Relaxed structures: InP/GaAs on In0.0625Ga0.9375As(001)

Each layer is strained to the substrate's lattice, and an alloy is one quasirandom cell.

A superlattice of the two layers (As6Ga6In6P6), relaxed in r2SCAN:
24
Lattice="4.0149 0 0 0 4.0149 0 0 0 35.2025" pbc="T T T"
In 0 0 0.768
P 2.007 0 2.294
In 2.007 2.007 3.822
P 0 2.007 5.349
In 0 0 6.876
P 2.007 0 8.403
In 2.007 2.008 9.93
P 0 2.008 11.457
In 0 0 12.984
P 2.007 0 14.51
In 2.007 2.008 16.036
P 0 2.007 17.576
Ga 0 0 18.871
As 2.007 0 20.278
Ga 2.007 2.007 21.683
As 0 2.007 23.09
Ga 0 0 24.497
As 2.007 0 25.903
Ga 2.007 2.007 27.308
As 0 2.007 28.716
Ga 0 0 30.123
As 2.007 0 31.53
Ga 2.007 2.007 32.938
As 0 2.007 34.33
